Relaxed structures from a DFT study of these cases:
- a single Cu adatom on bare RuO2(110)
- a 2-atom Cu cluster on bare RuO2(110)
- a 3-atom Cu cluster on bare RuO2(110)
- a 4-atom Cu cluster on bare RuO2(110)
- a 5-atom Cu cluster on bare RuO2(110)
- a 6-atom Cu cluster on bare RuO2(110)

They can include metastable forms and reference structures, such as a clean host or a free molecule. Learned potentials proposed many of the starting structures, and made any amorphous part.

A slab (Cu3O72Ru36, net moment 3.6 μB), relaxed in PBEsol with the first 36 atoms held:
111
Lattice="11.253 0 0 -4.1649 10.4539 0 0 0 27.3" pbc="T T F"
O 0 0 2
O 8.684 1.742 2
O 6.114 3.484 2
O 3.544 5.227 2
O 0.975 6.969 2
O -1.595 8.711 2
O 2.367 0.725 3.229
Ru 4.342 0.871 3.229
Ru 9.968 0.871 3.229
O 6.316 1.017 3.229
O -0.202 2.467 3.229
Ru 1.772 2.613 3.229
Ru 7.399 2.613 3.229
O 3.747 2.759 3.229
O 8.481 4.21 3.229
Ru -0.797 4.356 3.229
Ru 4.829 4.356 3.229
O 1.177 4.502 3.229
O 5.912 5.952 3.229
Ru 2.259 6.098 3.229
Ru 7.886 6.098 3.229
O -1.393 6.244 3.229
O 3.342 7.694 3.229
Ru -0.31 7.84 3.229
Ru 5.316 7.84 3.229
O 7.291 7.986 3.229
O 0.772 9.437 3.229
Ru -2.88 9.582 3.229
Ru 2.747 9.582 3.229
O 4.721 9.728 3.229
O 0 0 4.457
O 8.684 1.742 4.457
O 6.114 3.484 4.457
O 3.544 5.227 4.457
O 0.975 6.969 4.457
O -1.595 8.711 4.457
O 4.342 0.871 5.109
O 1.768 2.616 5.108
O -0.8 4.357 5.109
O 7.886 6.098 5.109
O 5.318 7.838 5.109
O 2.751 9.58 5.108
Ru 5.622 0.003 6.314
Ru 3.062 1.739 6.314
Ru 0.482 3.488 6.313
Ru -2.082 5.226 6.316
Ru 6.601 6.969 6.316
Ru 4.036 8.708 6.313
O 1.97 0.138 6.37
O 6.714 1.604 6.37
Ru 8.681 1.743 6.403
O -0.602 1.877 6.38
O 4.145 3.346 6.37
Ru 6.113 3.483 6.391
O 8.083 3.622 6.371
O 1.577 5.091 6.38
Ru 3.546 5.225 6.403
O 5.513 5.364 6.371
O -0.995 6.831 6.371
Ru 0.972 6.971 6.403
O 2.942 7.104 6.38
O 7.689 8.573 6.371
Ru -1.595 8.712 6.391
O 0.374 8.85 6.37
O 5.121 10.319 6.38
Ru -4.162 10.452 6.403
O 4.342 0.871 7.54
O 1.768 2.616 7.51
O -0.804 4.36 7.543
O 7.886 6.098 7.534
O 5.323 7.836 7.543
O 2.75 9.58 7.51
O 8.693 1.749 8.331
O 6.111 3.48 8.308
O 3.547 5.238 8.331
O 0.971 6.957 8.331
O -1.592 8.715 8.308
O 7.078 10.446 8.331
Ru 1.759 2.622 9.365
Ru -0.82 4.37 9.419
Ru 7.886 6.098 9.392
Ru 5.338 7.825 9.419
Ru 2.759 9.573 9.365
O 2.364 0.763 9.51
Ru 4.342 0.871 9.476
O 6.319 0.978 9.511
O -0.195 2.506 9.546
O 3.71 2.747 9.511
O 1.143 4.48 9.546
O 3.375 7.715 9.546
O 0.808 9.448 9.511
O 4.714 9.689 9.546
Ru 9.968 0.871 9.601
Ru 7.363 2.618 9.609
O 8.467 4.236 9.585
Ru 4.847 4.324 9.609
O 5.942 5.949 9.585
Ru 2.259 6.097 9.601
O -1.423 6.246 9.585
Ru -0.328 7.871 9.609
O 7.304 7.959 9.584
Ru -2.844 9.577 9.609
O 8.672 1.746 10.66
O 3.552 5.217 10.66
O 0.966 6.978 10.66
O -4.153 10.449 10.66
O 5.976 3.281 10.914
O -1.458 8.914 10.914
Cu 5.035 1.899 11.719
Cu -0.522 10.299 11.719
Cu 4.323 0.882 13.621

A slab (Cu3O72Ru36, net moment 8.9 μB), relaxed in r2SCAN+rVV10 with the first 36 atoms held:
111
Lattice="11.253 0 0 -4.1649 10.4539 0 0 0 27.3" pbc="T T F"
O 0 0 2
O 8.684 1.742 2
O 6.114 3.484 2
O 3.544 5.227 2
O 0.975 6.969 2
O -1.595 8.711 2
O 2.367 0.725 3.229
Ru 4.342 0.871 3.229
Ru 9.968 0.871 3.229
O 6.316 1.017 3.229
O -0.202 2.467 3.229
Ru 1.772 2.613 3.229
Ru 7.399 2.613 3.229
O 3.747 2.759 3.229
O 8.481 4.21 3.229
Ru -0.797 4.356 3.229
Ru 4.829 4.356 3.229
O 1.177 4.502 3.229
O 5.912 5.952 3.229
Ru 2.259 6.098 3.229
Ru 7.886 6.098 3.229
O -1.393 6.244 3.229
O 3.342 7.694 3.229
Ru -0.31 7.84 3.229
Ru 5.316 7.84 3.229
O 7.291 7.986 3.229
O 0.772 9.437 3.229
Ru -2.88 9.582 3.229
Ru 2.747 9.582 3.229
O 4.721 9.728 3.229
O 0 0 4.457
O 8.684 1.742 4.457
O 6.114 3.484 4.457
O 3.544 5.227 4.457
O 0.975 6.969 4.457
O -1.595 8.711 4.457
O 4.328 0.874 5.098
O 1.767 2.612 5.103
O -0.793 4.352 5.102
O 7.896 6.088 5.098
O 5.321 7.837 5.095
O 2.736 9.58 5.097
Ru 5.617 0.001 6.316
Ru 3.05 1.743 6.329
Ru 0.487 3.483 6.333
Ru -2.076 5.222 6.326
Ru 6.603 6.97 6.319
Ru 4.035 8.704 6.314
O 1.974 0.144 6.393
O 6.706 1.595 6.372
Ru 8.68 1.74 6.417
O -0.597 1.887 6.389
O 4.139 3.334 6.371
Ru 6.113 3.482 6.411
O 8.087 3.63 6.38
O 1.569 5.078 6.384
Ru 3.545 5.222 6.416
O 5.519 5.371 6.377
O -1.002 6.823 6.386
Ru 0.973 6.967 6.421
O 2.951 7.109 6.378
O 7.684 8.565 6.378
Ru -1.598 8.71 6.435
O 0.374 8.855 6.388
O 5.11 10.306 6.373
Ru 7.086 10.451 6.426
O 5.342 7.84 7.535
O 2.731 9.592 7.519
O 4.334 0.879 7.57
O 1.771 2.619 7.584
O -0.792 4.352 7.585
O 7.895 6.098 7.556
O 8.678 1.764 8.347
O 6.104 3.469 8.343
O 3.549 5.175 8.344
O 0.946 6.956 8.348
O -1.608 8.708 8.383
O 7.087 10.45 8.351
O 3.336 7.701 9.339
Ru 4.306 0.884 9.425
Ru 1.76 2.618 9.437
Ru -0.786 4.346 9.44
Ru 7.916 6.09 9.409
Ru 5.308 7.828 9.446
Ru 2.723 9.606 9.389
O 4.673 9.73 9.464
Ru 9.95 0.857 9.63
O 6.276 1.004 9.624
O 8.507 4.22 9.629
O 5.957 5.952 9.568
Ru 2.269 6.108 9.578
O 7.29 7.943 9.588
O 0.757 9.479 9.571
O 2.33 0.745 9.664
O -0.192 2.461 9.671
Ru 7.391 2.61 9.671
O 3.716 2.754 9.668
Ru 4.851 4.348 9.659
O 1.179 4.506 9.689
O -1.365 6.221 9.672
Ru -0.288 7.86 9.68
Ru -2.923 9.562 9.678
O 8.643 1.704 10.766
O 6.124 3.498 10.797
O -1.596 8.713 10.767
O 3.676 5.338 10.865
O 1.173 7.208 10.89
O 6.859 10.228 10.909
Cu 2.683 8.149 11.605
Cu 5.452 9.025 11.629
Cu 4.585 6.814 11.667

A slab (Cu3O72Ru36, net moment 4.6 μB), relaxed in RPBE with the first 36 atoms held:
111
Lattice="11.253 0 0 -4.1649 10.4539 0 0 0 27.3" pbc="T T F"
O 0 0 2
O 8.684 1.742 2
O 6.114 3.484 2
O 3.544 5.227 2
O 0.975 6.969 2
O -1.595 8.711 2
O 2.367 0.725 3.229
Ru 4.342 0.871 3.229
Ru 9.968 0.871 3.229
O 6.316 1.017 3.229
O -0.202 2.467 3.229
Ru 1.772 2.613 3.229
Ru 7.399 2.613 3.229
O 3.747 2.759 3.229
O 8.481 4.21 3.229
Ru -0.797 4.356 3.229
Ru 4.829 4.356 3.229
O 1.177 4.502 3.229
O 5.912 5.952 3.229
Ru 2.259 6.098 3.229
Ru 7.886 6.098 3.229
O -1.393 6.244 3.229
O 3.342 7.694 3.229
Ru -0.31 7.84 3.229
Ru 5.316 7.84 3.229
O 7.291 7.986 3.229
O 0.772 9.437 3.229
Ru -2.88 9.582 3.229
Ru 2.747 9.582 3.229
O 4.721 9.728 3.229
O 0 0 4.457
O 8.684 1.742 4.457
O 6.114 3.484 4.457
O 3.544 5.227 4.457
O 0.975 6.969 4.457
O -1.595 8.711 4.457
O 4.333 0.871 5.144
O 1.769 2.614 5.147
O -0.797 4.355 5.15
O 7.897 6.09 5.148
O 5.319 7.836 5.142
O 2.734 9.578 5.145
Ru 5.617 0.001 6.387
O 1.972 0.14 6.444
O 6.714 1.601 6.445
Ru 3.054 1.743 6.391
O -0.599 1.882 6.443
O 4.146 3.338 6.426
Ru 0.485 3.485 6.398
O 1.571 5.084 6.442
Ru -2.076 5.222 6.398
O 5.52 5.365 6.437
Ru 6.601 6.97 6.389
O 2.946 7.107 6.444
O 7.688 8.566 6.433
Ru 4.035 8.704 6.384
O 5.114 10.31 6.431
Ru 8.686 1.738 6.478
Ru 6.113 3.482 6.481
O 8.084 3.62 6.453
Ru 3.549 5.222 6.451
O -0.994 6.831 6.463
Ru 0.976 6.965 6.495
Ru -1.6 8.712 6.494
O 0.37 8.847 6.468
Ru -4.164 10.45 6.457
O 7.891 6.097 7.647
O 5.337 7.839 7.644
O 2.735 9.594 7.616
O 4.33 0.881 7.662
O 1.771 2.621 7.666
O -0.788 4.35 7.68
O 3.545 5.188 8.398
O 7.088 10.443 8.418
O 8.685 1.751 8.451
O 6.104 3.463 8.451
O 0.956 6.958 8.483
O -1.625 8.717 8.478
Ru 7.898 6.088 9.542
O 3.34 7.694 9.523
Ru 2.724 9.586 9.531
Ru 4.3 0.886 9.566
Ru 1.753 2.617 9.553
Ru -0.782 4.338 9.584
Ru 5.301 7.827 9.605
O 4.678 9.716 9.618
O 6.271 0.988 9.737
O 8.508 4.225 9.72
O 5.937 5.957 9.689
O 7.273 7.942 9.722
O 0.755 9.481 9.682
O 2.329 0.756 9.784
Ru 9.997 0.814 9.783
O -0.188 2.454 9.778
Ru 7.398 2.598 9.765
O 3.7 2.757 9.776
Ru 4.782 4.39 9.793
O 1.179 4.497 9.807
Ru 2.322 6.069 9.752
O -1.388 6.213 9.763
Ru -0.318 7.867 9.778
Ru -2.985 9.6 9.832
O 6.101 3.503 10.844
O 8.688 1.706 10.875
O -1.63 8.741 10.86
O 1.149 7.144 11.011
O 3.652 5.326 11.151
O 6.892 10.261 11.201
Cu 2.564 8.173 11.891
Cu 5.499 9.017 11.943
Cu 4.544 6.826 11.996

A slab (Cu3O72Ru36, net moment 9.8 μB), relaxed in r2SCAN+rVV10 with the first 36 atoms held:
111
Lattice="11.253 0 0 -4.1649 10.4539 0 0 0 27.3" pbc="T T F"
O 0 0 2
O 8.684 1.742 2
O 6.114 3.484 2
O 3.544 5.227 2
O 0.975 6.969 2
O -1.595 8.711 2
O 2.367 0.725 3.229
Ru 4.342 0.871 3.229
Ru 9.968 0.871 3.229
O 6.316 1.017 3.229
O -0.202 2.467 3.229
Ru 1.772 2.613 3.229
Ru 7.399 2.613 3.229
O 3.747 2.759 3.229
O 8.481 4.21 3.229
Ru -0.797 4.356 3.229
Ru 4.829 4.356 3.229
O 1.177 4.502 3.229
O 5.912 5.952 3.229
Ru 2.259 6.098 3.229
Ru 7.886 6.098 3.229
O -1.393 6.244 3.229
O 3.342 7.694 3.229
Ru -0.31 7.84 3.229
Ru 5.316 7.84 3.229
O 7.291 7.986 3.229
O 0.772 9.437 3.229
Ru -2.88 9.582 3.229
Ru 2.747 9.582 3.229
O 4.721 9.728 3.229
O 0 0 4.457
O 8.684 1.742 4.457
O 6.114 3.484 4.457
O 3.544 5.227 4.457
O 0.975 6.969 4.457
O -1.595 8.711 4.457
O 4.342 0.871 5.1
O 1.769 2.616 5.1
O -0.802 4.358 5.101
O 7.886 6.098 5.102
O 5.32 7.837 5.101
O 2.75 9.58 5.1
Ru 5.622 0.003 6.326
Ru 3.062 1.739 6.327
Ru 0.483 3.488 6.322
Ru -2.083 5.227 6.329
Ru 6.602 6.968 6.329
Ru 4.036 8.708 6.322
Ru 0.001 0 6.415
O 1.975 0.145 6.381
O 6.709 1.597 6.381
Ru 8.683 1.741 6.415
O -0.595 1.887 6.38
O 4.14 3.338 6.381
Ru 6.114 3.484 6.423
O 8.088 3.63 6.382
O 1.57 5.081 6.38
Ru 3.544 5.226 6.415
O 5.519 5.372 6.383
O -1 6.823 6.382
Ru 0.975 6.97 6.415
O 2.949 7.114 6.38
O 7.684 8.565 6.383
Ru -1.595 8.711 6.423
O 0.378 8.857 6.381
O 5.114 10.308 6.38
O 1.767 2.617 7.546
O 2.752 9.579 7.546
O 4.342 0.871 7.558
O -0.803 4.359 7.575
O 7.886 6.098 7.572
O 5.322 7.836 7.575
O 8.691 1.75 8.348
O 3.548 5.237 8.349
O 0.97 6.959 8.348
O 7.08 10.446 8.349
O 6.116 3.486 8.353
O -1.596 8.708 8.353
Ru 1.751 2.627 9.394
Ru -0.813 4.366 9.431
Ru 7.886 6.098 9.423
Ru 5.331 7.83 9.431
Ru 2.767 9.568 9.394
Ru 4.342 0.871 9.468
O 2.354 0.763 9.551
O 6.329 0.978 9.552
O -0.203 2.496 9.617
Ru 7.407 2.592 9.631
O 3.706 2.757 9.551
O 8.472 4.226 9.644
Ru 4.807 4.355 9.629
O 1.15 4.491 9.617
O 5.93 5.949 9.643
O -1.412 6.246 9.644
O 3.368 7.704 9.617
Ru -0.288 7.84 9.631
O 7.3 7.969 9.643
O 0.813 9.439 9.552
Ru -2.888 9.603 9.629
O 4.721 9.7 9.617
Ru 9.968 0.871 9.68
Ru 2.259 6.098 9.68
O 0.004 0.023 10.781
O 8.678 1.719 10.782
O 3.524 5.214 10.781
O 0.994 6.982 10.782
O 6.006 3.324 10.859
O -1.486 8.87 10.859
Cu 5.056 1.925 11.676
Cu -0.538 10.272 11.676
Cu 4.326 0.881 13.55

A slab (Cu3O72Ru36, net moment 4.5 μB), relaxed in RPBE with the first 36 atoms held:
111
Lattice="11.253 0 0 -4.1649 10.4539 0 0 0 27.3" pbc="T T F"
O 0 0 2
O 8.684 1.742 2
O 6.114 3.484 2
O 3.544 5.227 2
O 0.975 6.969 2
O -1.595 8.711 2
O 2.367 0.725 3.229
Ru 4.342 0.871 3.229
Ru 9.968 0.871 3.229
O 6.316 1.017 3.229
O -0.202 2.467 3.229
Ru 1.772 2.613 3.229
Ru 7.399 2.613 3.229
O 3.747 2.759 3.229
O 8.481 4.21 3.229
Ru -0.797 4.356 3.229
Ru 4.829 4.356 3.229
O 1.177 4.502 3.229
O 5.912 5.952 3.229
Ru 2.259 6.098 3.229
Ru 7.886 6.098 3.229
O -1.393 6.244 3.229
O 3.342 7.694 3.229
Ru -0.31 7.84 3.229
Ru 5.316 7.84 3.229
O 7.291 7.986 3.229
O 0.772 9.437 3.229
Ru -2.88 9.582 3.229
Ru 2.747 9.582 3.229
O 4.721 9.728 3.229
O 0 0 4.457
O 8.684 1.742 4.457
O 6.114 3.484 4.457
O 3.544 5.227 4.457
O 0.975 6.969 4.457
O -1.595 8.711 4.457
O 4.342 0.871 5.148
O 1.769 2.616 5.147
O -0.798 4.356 5.147
O 7.886 6.098 5.146
O 5.317 7.84 5.147
O 2.75 9.58 5.147
Ru 5.621 0.004 6.395
O 1.971 0.142 6.438
O 6.713 1.599 6.438
Ru 3.063 1.738 6.395
O 4.141 3.343 6.438
Ru 0.483 3.488 6.392
O 8.086 3.626 6.438
Ru -2.081 5.226 6.391
O 5.515 5.369 6.438
O -0.996 6.827 6.438
Ru 6.6 6.97 6.391
O 7.686 8.57 6.438
Ru 4.036 8.708 6.392
O 0.378 8.853 6.438
Ru 8.681 1.744 6.482
O -0.601 1.88 6.453
Ru 6.114 3.484 6.457
O 1.575 5.089 6.453
Ru 3.547 5.225 6.482
Ru 0.972 6.971 6.482
O 2.944 7.106 6.453
Ru -1.595 8.712 6.457
O 5.12 10.316 6.453
Ru -4.162 10.452 6.482
O 1.769 2.616 7.634
O 2.75 9.58 7.634
O 4.342 0.871 7.67
O -0.806 4.362 7.669
O 7.886 6.098 7.657
O 5.325 7.834 7.669
O 6.112 3.482 8.415
O -1.593 8.713 8.415
O 8.688 1.752 8.455
O 3.552 5.235 8.455
O 0.967 6.96 8.455
O 7.083 10.443 8.455
Ru 1.76 2.622 9.52
Ru 7.886 6.098 9.539
Ru 2.76 9.574 9.52
Ru 4.342 0.871 9.647
Ru -0.823 4.373 9.577
Ru 5.342 7.823 9.577
O 2.368 0.76 9.689
O 6.316 0.982 9.688
O -0.197 2.504 9.716
O 3.714 2.746 9.688
O 1.145 4.483 9.716
O 3.374 7.712 9.716
O 0.804 9.45 9.688
O 4.716 9.692 9.716
Ru 9.968 0.871 9.766
Ru 7.339 2.628 9.79
O 8.46 4.238 9.773
Ru 4.865 4.305 9.79
O 5.946 5.943 9.773
Ru 2.26 6.098 9.766
O -1.427 6.253 9.773
Ru -0.346 7.89 9.79
O 7.312 7.958 9.773
Ru -2.82 9.568 9.79
O 8.662 1.751 10.862
O 3.561 5.21 10.862
O 0.959 6.986 10.862
O -4.143 10.445 10.862
O 5.987 3.298 11.177
O -1.469 8.898 11.177
Cu 5.05 1.914 12.079
Cu -0.53 10.281 12.079
Cu 4.347 0.867 14.049

A slab (Cu4O72Ru36, net moment 2.3 μB), relaxed in PBEsol with the first 36 atoms held:
112
Lattice="11.253 0 0 -4.1649 10.4539 0 0 0 27.3" pbc="T T F"
O 0 0 2
O 8.684 1.742 2
O 6.114 3.484 2
O 3.544 5.227 2
O 0.975 6.969 2
O -1.595 8.711 2
O 2.367 0.725 3.229
Ru 4.342 0.871 3.229
Ru 9.968 0.871 3.229
O 6.316 1.017 3.229
O -0.202 2.467 3.229
Ru 1.772 2.613 3.229
Ru 7.399 2.613 3.229
O 3.747 2.759 3.229
O 8.481 4.21 3.229
Ru -0.797 4.356 3.229
Ru 4.829 4.356 3.229
O 1.177 4.502 3.229
O 5.912 5.952 3.229
Ru 2.259 6.098 3.229
Ru 7.886 6.098 3.229
O -1.393 6.244 3.229
O 3.342 7.694 3.229
Ru -0.31 7.84 3.229
Ru 5.316 7.84 3.229
O 7.291 7.986 3.229
O 0.772 9.437 3.229
Ru -2.88 9.582 3.229
Ru 2.747 9.582 3.229
O 4.721 9.728 3.229
O 0 0 4.457
O 8.684 1.742 4.457
O 6.114 3.484 4.457
O 3.544 5.227 4.457
O 0.975 6.969 4.457
O -1.595 8.711 4.457
O 4.357 0.861 5.107
O 1.782 2.607 5.101
O -0.807 4.362 5.101
O 7.871 6.108 5.107
O 5.311 7.844 5.112
O 2.751 9.579 5.112
Ru 3.063 1.738 6.303
Ru 0.487 3.484 6.296
Ru 9.165 5.231 6.303
Ru 6.592 6.975 6.32
Ru 4.031 8.711 6.327
Ru 1.471 10.448 6.32
Ru 0.001 0.001 6.397
O 1.969 0.136 6.377
O 6.716 1.606 6.383
Ru 8.684 1.743 6.397
O -0.6 1.881 6.37
O 4.146 3.347 6.379
Ru 6.114 3.484 6.406
O 8.082 3.622 6.378
O 1.575 5.088 6.37
Ru 3.544 5.225 6.397
O 5.512 5.363 6.384
O -0.995 6.832 6.379
Ru 0.973 6.968 6.398
O 2.943 7.106 6.377
O 7.69 8.575 6.383
Ru -1.595 8.711 6.406
O 0.373 8.847 6.383
O 5.12 10.316 6.376
O 4.353 0.863 7.528
O 1.782 2.607 7.49
O -0.807 4.362 7.49
O 7.874 6.106 7.528
O 5.309 7.846 7.557
O 2.754 9.577 7.557
O 8.663 1.747 8.327
O 6.113 3.484 8.345
O 3.565 5.222 8.326
O 0.963 6.987 8.327
O -1.596 8.711 8.345
O -4.153 10.436 8.326
Ru 4.377 0.847 9.394
O -0.189 2.487 9.353
Ru 1.791 2.6 9.4
Ru -0.817 4.369 9.4
O 1.164 4.482 9.353
Ru 7.85 6.122 9.394
Ru 5.29 7.857 9.425
Ru 2.772 9.565 9.424
O 2.422 0.738 9.531
O 3.755 2.704 9.532
O 8.473 4.265 9.532
O -1.447 6.231 9.532
Ru 9.986 0.897 9.581
O 6.336 0.976 9.591
Ru 7.425 2.622 9.617
Ru 4.802 4.346 9.617
O 5.892 5.992 9.592
Ru 2.242 6.072 9.581
O 3.332 7.68 9.624
Ru -0.309 7.813 9.616
O 7.246 7.989 9.59
O 0.817 9.434 9.59
Ru -2.881 9.61 9.616
O 4.731 9.743 9.624
O 6.113 3.484 10.647
O -1.595 8.711 10.647
O 0.134 0.219 10.847
O 8.839 1.949 10.847
O 3.389 5.02 10.847
O 0.84 6.75 10.847
Cu 0.829 1.815 11.625
Cu -1.183 3.181 11.624
Cu 2.159 3.786 11.625
Cu 0.147 5.153 11.625

A slab (Cu4O72Ru36, net moment 2.5 μB), relaxed in PBEsol with the first 36 atoms held:
112
Lattice="11.253 0 0 -4.1649 10.4539 0 0 0 27.3" pbc="T T F"
O 0 0 2
O 8.684 1.742 2
O 6.114 3.484 2
O 3.544 5.227 2
O 0.975 6.969 2
O -1.595 8.711 2
O 2.367 0.725 3.229
Ru 4.342 0.871 3.229
Ru 9.968 0.871 3.229
O 6.316 1.017 3.229
O -0.202 2.467 3.229
Ru 1.772 2.613 3.229
Ru 7.399 2.613 3.229
O 3.747 2.759 3.229
O 8.481 4.21 3.229
Ru -0.797 4.356 3.229
Ru 4.829 4.356 3.229
O 1.177 4.502 3.229
O 5.912 5.952 3.229
Ru 2.259 6.098 3.229
Ru 7.886 6.098 3.229
O -1.393 6.244 3.229
O 3.342 7.694 3.229
Ru -0.31 7.84 3.229
Ru 5.316 7.84 3.229
O 7.291 7.986 3.229
O 0.772 9.437 3.229
Ru -2.88 9.582 3.229
Ru 2.747 9.582 3.229
O 4.721 9.728 3.229
O 0 0 4.457
O 8.684 1.742 4.457
O 6.114 3.484 4.457
O 3.544 5.227 4.457
O 0.975 6.969 4.457
O -1.595 8.711 4.457
O 4.338 0.884 5.11
O 1.772 2.617 5.111
O -0.797 4.357 5.11
O 7.89 6.096 5.111
O 5.327 7.836 5.107
O 2.749 9.587 5.105
Ru 5.629 0.005 6.314
Ru 3.056 1.747 6.321
Ru 0.488 3.486 6.318
Ru -2.081 5.227 6.32
Ru 6.608 6.966 6.316
Ru 4.031 8.713 6.305
Ru 0.003 0.002 6.403
O 1.972 0.137 6.379
O 6.718 1.607 6.373
Ru 8.689 1.74 6.388
O -0.596 1.88 6.366
O 4.149 3.353 6.389
Ru 6.118 3.485 6.403
O 8.086 3.623 6.372
O 1.574 5.092 6.37
Ru 3.541 5.233 6.401
O 5.512 5.364 6.379
O -0.993 6.832 6.374
Ru 0.976 6.973 6.385
O 2.944 7.111 6.359
O 7.693 8.578 6.383
Ru -1.59 8.712 6.402
O 0.375 8.854 6.365
O 5.123 10.315 6.372
O 4.338 0.87 7.526
O 1.763 2.618 7.544
O -0.8 4.354 7.543
O 7.894 6.093 7.546
O 5.32 7.835 7.516
O 2.745 9.575 7.511
O 0.022 0.021 8.336
O 8.711 1.742 8.305
O 6.117 3.515 8.338
O 3.522 5.247 8.336
O 0.979 6.98 8.304
O -1.601 8.713 8.335
Ru 4.328 0.894 9.425
O 6.311 1.01 9.399
Ru 1.744 2.638 9.414
Ru -0.802 4.361 9.403
Ru 7.909 6.091 9.418
Ru 5.337 7.832 9.377
Ru 2.764 9.585 9.43
O 3.702 2.762 9.533
O 3.38 7.718 9.541
O 7.29 7.953 9.547
O 0.781 9.485 9.507
O 4.725 9.691 9.519
O 2.382 0.779 9.594
Ru 9.939 0.87 9.62
O -0.219 2.499 9.611
Ru 7.429 2.59 9.566
O 8.495 4.212 9.595
Ru 4.807 4.374 9.577
O 1.14 4.511 9.597
O 5.948 5.969 9.56
O -1.378 6.223 9.586
Ru 2.227 6.152 9.623
Ru -0.269 7.839 9.607
Ru -2.868 9.589 9.607
O 3.524 5.251 10.639
O -1.566 8.715 10.668
O 7.068 10.435 10.661
O 6.043 3.392 10.769
O 8.536 1.516 10.881
O 1.099 7.164 10.938
Cu 5.473 1.871 11.641
Cu 1.842 8.733 11.641
Cu 7.35 0.306 11.699
Cu 5.427 0.05 13.018

A slab (Cu4O72Ru36, net moment 3.6 μB), relaxed in PBEsol with the first 36 atoms held:
112
Lattice="11.253 0 0 -4.1649 10.4539 0 0 0 27.3" pbc="T T F"
O 0 0 2
O 8.684 1.742 2
O 6.114 3.484 2
O 3.544 5.227 2
O 0.975 6.969 2
O -1.595 8.711 2
O 2.367 0.725 3.229
Ru 4.342 0.871 3.229
Ru 9.968 0.871 3.229
O 6.316 1.017 3.229
O -0.202 2.467 3.229
Ru 1.772 2.613 3.229
Ru 7.399 2.613 3.229
O 3.747 2.759 3.229
O 8.481 4.21 3.229
Ru -0.797 4.356 3.229
Ru 4.829 4.356 3.229
O 1.177 4.502 3.229
O 5.912 5.952 3.229
Ru 2.259 6.098 3.229
Ru 7.886 6.098 3.229
O -1.393 6.244 3.229
O 3.342 7.694 3.229
Ru -0.31 7.84 3.229
Ru 5.316 7.84 3.229
O 7.291 7.986 3.229
O 0.772 9.437 3.229
Ru -2.88 9.582 3.229
Ru 2.747 9.582 3.229
O 4.721 9.728 3.229
O 0 0 4.457
O 8.684 1.742 4.457
O 6.114 3.484 4.457
O 3.544 5.227 4.457
O 0.975 6.969 4.457
O -1.595 8.711 4.457
O 4.357 0.861 5.107
O 1.782 2.607 5.1
O -0.807 4.362 5.1
O 7.871 6.108 5.107
O 5.312 7.843 5.111
O 2.751 9.579 5.111
Ru 3.063 1.738 6.302
Ru 0.487 3.484 6.293
Ru 9.165 5.231 6.302
Ru 6.593 6.975 6.319
Ru 4.031 8.711 6.326
Ru 1.47 10.448 6.319
Ru 0.002 0.001 6.4
O 1.969 0.136 6.372
O 6.716 1.606 6.379
Ru 8.684 1.744 6.4
O -0.6 1.881 6.364
O 4.147 3.347 6.372
Ru 6.114 3.484 6.409
O 8.081 3.622 6.372
O 1.575 5.088 6.364
Ru 3.544 5.225 6.4
O 5.512 5.362 6.378
O -0.995 6.833 6.373
Ru 0.973 6.967 6.4
O 2.943 7.106 6.377
O 7.691 8.576 6.378
Ru -1.595 8.711 6.409
O 0.372 8.847 6.378
O 5.12 10.316 6.377
O 4.353 0.863 7.527
O 1.782 2.607 7.488
O -0.807 4.362 7.488
O 7.875 6.106 7.527
O 5.309 7.846 7.554
O 2.755 9.577 7.554
O 8.661 1.749 8.326
O 6.114 3.484 8.345
O 3.568 5.22 8.325
O 0.96 6.988 8.326
O -1.595 8.711 8.345
O -4.15 10.434 8.325
Ru 4.377 0.847 9.394
O -0.189 2.487 9.353
Ru 1.791 2.6 9.397
Ru -0.817 4.369 9.397
O 1.164 4.482 9.353
Ru 7.851 6.122 9.394
Ru 5.289 7.859 9.423
Ru 2.774 9.564 9.423
O 2.423 0.738 9.534
O 3.755 2.703 9.534
O 8.473 4.266 9.534
O -1.448 6.231 9.534
Ru 9.986 0.897 9.582
O 6.335 0.973 9.591
Ru 7.427 2.62 9.619
Ru 4.801 4.348 9.619
O 5.893 5.996 9.592
Ru 2.242 6.072 9.582
O 3.331 7.677 9.619
Ru -0.306 7.812 9.618
O 7.243 7.987 9.591
O 0.82 9.435 9.591
Ru -2.884 9.611 9.619
O 4.732 9.745 9.619
O 6.114 3.485 10.64
O -1.595 8.711 10.64
O 8.836 1.948 10.85
O 0.84 6.753 10.85
O 0.135 0.216 10.85
O 3.392 5.02 10.85
Cu 0.828 1.815 11.627
Cu -1.184 3.181 11.626
Cu 2.159 3.787 11.626
Cu 0.148 5.153 11.626
